Relaxed structures: Fm-3m TiN(100) on P-421m BaSe3(100)

10 cells of TiN(100) on 3 of BaSe3(100), with [001] along [01-1]; the film is strained by +3.8% and −0.3% in the plane and −0.4% along its normal. The learned potential PET-MAD placed the film on the substrate, for up to three pairs of terminations. DFT then relaxed up to 6 Å on each side of the interface, with the rest of the substrate held and the rest of the film rigid, and the same atoms of each slab alone.

The interface (21 Ba, 60 N, 63 Se and 60 Ti atoms), relaxed in r2SCAN+rVV10:
204
Lattice="4.2286 7.3075 0 -8.4572 7.3075 0 0 0 51.2" pbc="T T F"
Se -2.121 2.006 6.687
Se -6.35 9.313 6.687
Se -2.121 9.313 6.687
Se -3.45 3.45 7.986
Se 0.779 3.45 7.986
Se -3.45 10.758 7.986
Ba 0.023 0.088 8.389
Ba -4.206 7.395 8.389
Ba 0.023 7.395 8.389
Se -2.149 4.957 9.382
Se 2.08 4.957 9.382
Se -2.149 12.264 9.382
Se -6.284 8.767 10.468
Se -2.055 8.767 10.468
Se 2.173 8.767 10.468
Ba -4.212 3.712 11.783
Ba 0.017 3.712 11.783
Ba -4.212 11.02 11.783
Se -4.962 7.349 11.865
Se -0.733 7.349 11.865
Se 3.495 7.349 11.865
Se -6.285 5.91 13.209
Se -2.056 5.91 13.209
Se 2.172 5.91 13.209
Se -2.172 2.256 14.068
Se -6.401 9.564 14.068
Se -2.172 9.564 14.068
Ba 0 0 15.465
Se -3.504 3.654 15.465
Se 0.724 3.654 15.465
Ba -4.229 7.308 15.465
Ba 0 7.307 15.465
Se -3.504 10.961 15.465
Se -2.172 5.051 16.863
Se 2.056 5.051 16.863
Se -2.172 12.359 16.863
Se -6.285 8.705 17.721
Se -2.056 8.705 17.721
Se 2.172 8.705 17.721
Ba -4.229 3.654 19.119
Ba 0 3.654 19.119
Se -4.953 7.308 19.119
Se -0.724 7.307 19.119
Se 3.504 7.307 19.119
Ba -4.229 10.961 19.119
Se -6.285 5.91 20.516
Se -2.056 5.91 20.516
Se 2.172 5.91 20.516
Se -2.172 2.256 21.375
Se -6.401 9.564 21.375
Se -2.172 9.564 21.375
Ba 0 0 22.773
Se -3.504 3.654 22.773
Se 0.724 3.654 22.773
Ba -4.229 7.308 22.773
Ba 0 7.307 22.773
Se -3.504 10.961 22.773
Se -2.172 5.051 24.17
Se 2.056 5.051 24.17
Se -2.172 12.359 24.17
Se -6.285 8.705 25.029
Se -2.056 8.705 25.029
Se 2.172 8.705 25.029
Ba 0.019 3.639 26.362
Se -0.771 7.247 26.395
Se -4.928 7.293 26.382
Se 3.517 7.274 26.367
Ba -4.216 10.922 26.43
Ba 0.008 10.909 26.441
Se 2.187 5.852 27.746
Se -2.034 5.769 27.831
Se -6.262 5.882 27.781
Se -2.168 9.651 28.682
Se -6.535 9.727 28.867
Se -2.167 2.563 29.401
Ba 4.175 7.344 29.742
Ba -4.219 7.384 29.814
Ba 0.067 7.363 29.807
Se -3.521 11.088 30.056
Se 0.709 3.912 30.383
Se 0.595 10.178 31.292
Se -2.263 12.637 31.411
Se 2.455 5.144 31.479
Se -2.04 6.114 31.608
N -1.222 1.563 33.942
Ti 1.121 9.96 33.945
N -3.768 10.359 33.949
N 0.815 5.237 34.041
Ti -3.902 5.595 34.008
Ti -1.034 6.329 33.96
N -5.874 6.75 33.967
N 0.019 8.131 33.98
N -6.739 9.625 33.95
N -0.799 11.077 33.985
Ti -5.688 11.467 34.003
Ti -2.684 12.177 33.988
N -4.606 13.308 34.004
Ti -0.2 3.418 34.082
N -2.069 4.448 34.068
Ti 1.902 7.049 34.062
N -2.969 7.499 34.069
Ti -7.798 7.812 34.109
Ti -4.836 8.548 34.117
Ti -1.869 9.249 34.084
N -3.977 5.602 36.037
N 1.083 9.977 36.046
N -2.702 12.18 36.05
Ti -1.283 1.586 36.081
N -0.191 3.404 36.065
Ti -2.102 4.501 36.098
Ti 0.858 5.253 36.096
N -1.035 6.334 36.058
Ti -5.871 6.653 36.072
N 1.926 7.063 36.054
Ti -2.924 7.416 36.101
N -7.792 7.804 36.064
Ti 0.036 8.149 36.087
N -4.833 8.536 36.072
N -1.87 9.264 36.059
Ti -6.72 9.657 36.088
Ti -3.78 10.41 36.076
Ti -0.774 11.084 36.067
N -5.686 11.457 36.051
Ti -4.627 13.248 36.077
N -1.24 1.585 38.198
Ti -0.178 3.402 38.162
N -2.085 4.507 38.208
N 0.871 5.238 38.207
Ti -3.987 5.603 38.158
Ti -1.036 6.345 38.18
N -5.889 6.703 38.195
Ti 1.928 7.072 38.156
N -2.93 7.433 38.206
Ti -7.789 7.802 38.152
N 0.026 8.161 38.201
Ti -4.84 8.534 38.16
Ti -1.865 9.258 38.156
N -6.739 9.626 38.199
Ti 1.086 9.978 38.166
N -3.773 10.357 38.196
N -0.814 11.086 38.196
Ti -5.68 11.447 38.153
Ti -2.721 12.185 38.153
N -4.622 13.281 38.197
Ti -1.241 1.587 40.298
N -0.18 3.413 40.272
Ti -2.086 4.51 40.298
Ti 0.874 5.241 40.298
N -3.986 5.606 40.272
N -1.026 6.336 40.272
Ti -5.892 6.703 40.298
N 1.934 7.067 40.272
Ti -2.932 7.433 40.298
N -7.792 7.798 40.272
Ti 0.028 8.164 40.298
N -4.832 8.528 40.272
N -1.872 9.259 40.272
Ti -6.738 9.626 40.298
N 1.088 9.99 40.272
Ti -3.778 10.356 40.298
Ti -0.818 11.087 40.298
N -5.678 11.451 40.272
N -2.718 12.182 40.272
Ti -4.624 13.28 40.298
N -1.238 1.585 42.389
Ti -0.181 3.411 42.369
N -2.083 4.508 42.389
N 0.877 5.239 42.389
Ti -3.987 5.603 42.369
Ti -1.027 6.334 42.369
N -5.889 6.701 42.389
Ti 1.933 7.065 42.369
N -2.929 7.431 42.389
Ti -7.793 7.796 42.369
N 0.031 8.162 42.389
Ti -4.833 8.526 42.369
Ti -1.873 9.257 42.369
N -6.735 9.624 42.389
Ti 1.087 9.988 42.369
N -3.775 10.354 42.389
N -0.815 11.085 42.389
Ti -5.678 11.449 42.369
Ti -2.718 12.18 42.369
N -4.621 13.277 42.389
Ti -1.236 1.584 44.353
Ti -2.082 4.507 44.353
Ti 0.878 5.238 44.353
Ti -5.888 6.699 44.353
Ti -2.928 7.43 44.353
Ti 0.033 8.161 44.353
Ti -6.733 9.623 44.353
Ti -3.773 10.353 44.353
Ti -0.813 11.084 44.353
Ti -4.619 13.276 44.353
N -0.178 3.413 44.52
N -3.984 5.605 44.52
N -1.024 6.336 44.52
N 1.936 7.067 44.52
N -7.79 7.798 44.52
N -4.829 8.528 44.52
N -1.869 9.259 44.52
N 1.091 9.99 44.52
N -5.675 11.451 44.52
N -2.715 12.182 44.52

The strained slab of Fm-3m TiN(100) alone (60 N and 60 Ti atoms), relaxed in r2SCAN+rVV10:
120
Lattice="4.2286 7.3075 0 -8.4572 7.3075 0 0 0 24" pbc="T T F"
N -1.245 1.591 6.707
N -2.092 4.514 6.707
N 0.869 5.245 6.707
N -5.897 6.706 6.707
N -2.937 7.437 6.707
N 0.023 8.168 6.707
N -6.743 9.63 6.707
N -3.783 10.36 6.707
N -0.823 11.091 6.708
N -4.629 13.283 6.707
Ti -0.188 3.418 6.863
Ti -3.994 5.609 6.863
Ti -1.035 6.341 6.863
Ti 1.926 7.071 6.863
Ti -7.801 7.803 6.863
Ti -4.84 8.532 6.863
Ti -1.88 9.264 6.863
Ti 1.08 9.994 6.863
Ti -5.686 11.456 6.863
Ti -2.726 12.187 6.863
N -0.189 3.418 8.834
N -3.994 5.61 8.833
N -1.034 6.341 8.834
N 1.926 7.071 8.833
N -7.801 7.803 8.834
N -4.84 8.533 8.834
N -1.88 9.264 8.834
N 1.08 9.995 8.834
N -5.686 11.456 8.834
N -2.726 12.187 8.834
Ti -1.246 1.592 8.86
Ti -2.09 4.514 8.86
Ti 0.867 5.245 8.86
Ti -5.898 6.707 8.86
Ti -2.937 7.437 8.86
Ti 0.022 8.168 8.86
Ti -6.744 9.63 8.861
Ti -3.782 10.36 8.86
Ti -0.824 11.091 8.861
Ti -4.627 13.283 8.86
Ti -0.189 3.419 10.922
Ti -3.994 5.61 10.922
Ti -1.035 6.342 10.922
Ti 1.926 7.071 10.922
Ti -7.8 7.802 10.922
Ti -4.839 8.533 10.922
Ti -1.88 9.264 10.922
Ti 1.081 9.994 10.922
Ti -5.686 11.456 10.922
Ti -2.727 12.188 10.922
N -1.246 1.591 10.97
N -2.091 4.514 10.97
N 0.869 5.245 10.97
N -5.897 6.706 10.97
N -2.938 7.437 10.97
N 0.023 8.168 10.97
N -6.743 9.629 10.97
N -3.783 10.36 10.97
N -0.823 11.091 10.97
N -4.628 13.283 10.97
N -0.187 3.417 13.039
N -3.993 5.61 13.039
N -1.033 6.341 13.039
N 1.927 7.071 13.039
N -7.798 7.802 13.039
N -4.838 8.533 13.039
N -1.878 9.264 13.039
N 1.082 9.994 13.039
N -5.684 11.456 13.039
N -2.724 12.187 13.039
Ti -1.247 1.592 13.065
Ti -2.093 4.515 13.065
Ti 0.867 5.245 13.065
Ti -5.899 6.707 13.065
Ti -2.939 7.438 13.065
Ti 0.021 8.168 13.065
Ti -6.744 9.63 13.065
Ti -3.784 10.361 13.065
Ti -0.824 11.091 13.065
Ti -4.63 13.284 13.065
Ti -0.188 3.415 15.136
Ti -3.993 5.608 15.136
Ti -1.033 6.338 15.136
Ti 1.927 7.069 15.136
Ti -7.799 7.8 15.136
Ti -4.839 8.531 15.136
Ti -1.879 9.261 15.136
Ti 1.081 9.992 15.136
Ti -5.685 11.454 15.136
Ti -2.725 12.184 15.136
N -1.244 1.59 15.156
N -2.09 4.513 15.156
N 0.87 5.243 15.156
N -5.896 6.705 15.156
N -2.936 7.436 15.156
N 0.024 8.166 15.156
N -6.741 9.628 15.156
N -3.781 10.359 15.156
N -0.821 11.089 15.156
N -4.627 13.282 15.156
Ti -1.242 1.589 17.12
Ti -2.088 4.511 17.12
Ti 0.872 5.242 17.12
Ti -5.894 6.704 17.12
Ti -2.934 7.434 17.12
Ti 0.026 8.165 17.12
Ti -6.74 9.627 17.12
Ti -3.78 10.357 17.12
Ti -0.82 11.088 17.12
Ti -4.625 13.281 17.12
N -0.184 3.417 17.287
N -3.99 5.61 17.287
N -1.03 6.34 17.287
N 1.93 7.071 17.287
N -7.796 7.802 17.287
N -4.836 8.533 17.287
N -1.876 9.263 17.287
N 1.084 9.994 17.287
N -5.682 11.456 17.287
N -2.722 12.186 17.287
